Relaxed structures: NaSrBi

The outermost plane of Sr on both faces of a (10-10) film of NaSrBi was replaced by Ca or Ba. The film has 9 atoms in its cell. They relaxed, at the in-plane lattice that an earlier step gave it.

A (10-10) film of NaSrBi, about 7 Å thick (on the ordered crystal's own axes), relaxed in PBEsol:
9
Lattice="8.3052 0 0 0 4.9188 0 0 0 19.023" pbc="T T F"
Sr 2.077 2.459 6.679
Bi 0.109 0 7.12
Na 5.365 0 7.749
Na 2.174 0 9.512
Bi 4.144 2.459 9.512
Sr 7.649 2.459 9.512
Na 5.365 0 11.274
Bi 0.109 0 11.903
Sr 2.077 2.459 12.344

A (10-10) film of NaSrBi, about 7 Å thick (on the ordered crystal's own axes), relaxed in r2SCAN:
9
Lattice="8.3052 0 0 0 4.9188 0 0 0 19.023" pbc="T T F"
Sr 2.079 2.459 6.627
Bi 0.101 0 7.095
Na 5.367 0 7.748
Na 2.176 0 9.512
Bi 4.148 2.459 9.512
Sr 7.65 2.459 9.512
Na 5.367 0 11.275
Bi 0.101 0 11.928
Sr 2.079 2.459 12.396

A (10-10) film of NaSrBi, about 7 Å thick (on the ordered crystal's own axes), with Ca for the outermost Sr, relaxed in PBEsol:
9
Lattice="8.3052 0 0 0 4.9188 0 0 0 18.6567" pbc="T T F"
Ca 1.991 2.459 6.712
Bi 0.179 0 6.934
Na 5.371 0 7.514
Na 2.205 0 9.328
Bi 4.148 2.459 9.328
Sr 7.633 2.459 9.328
Na 5.371 0 11.143
Bi 0.179 0 11.723
Ca 1.991 2.459 11.945

A (10-10) film of NaSrBi, about 7 Å thick (on the ordered crystal's own axes), with Ca for the outermost Sr, relaxed in r2SCAN:
9
Lattice="8.3052 0 0 0 4.9188 0 0 0 18.6567" pbc="T T F"
Ca 1.992 2.459 6.669
Bi 0.175 0 6.911
Na 5.371 0 7.503
Na 2.208 0 9.328
Bi 4.152 2.459 9.328
Sr 7.632 2.459 9.328
Na 5.371 0 11.154
Bi 0.175 0 11.746
Ca 1.992 2.459 11.988

A (10-10) film of NaSrBi, about 7 Å thick (on the ordered crystal's own axes), with Ba for the outermost Sr, relaxed in PBEsol:
9
Lattice="8.3052 0 0 0 4.9188 0 0 0 18.6567" pbc="T T F"
Ba 2.157 2.459 6.291
Bi 0.069 0 6.954
Na 5.349 0 7.604
Na 2.16 0 9.328
Bi 4.117 2.459 9.328
Sr 7.641 2.459 9.328
Na 5.349 0 11.052
Bi 0.069 0 11.703
Ba 2.157 2.459 12.365

A (10-10) film of NaSrBi, about 7 Å thick (on the ordered crystal's own axes), with Ba for the outermost Sr, relaxed in r2SCAN:
9
Lattice="8.3052 0 0 0 4.9188 0 0 0 18.6567" pbc="T T F"
Ba 2.162 2.459 6.221
Bi 0.056 0 6.92
Na 5.352 0 7.61
Na 2.157 0 9.328
Bi 4.124 2.459 9.328
Sr 7.646 2.459 9.328
Na 5.352 0 11.047
Bi 0.056 0 11.737
Ba 2.162 2.459 12.436
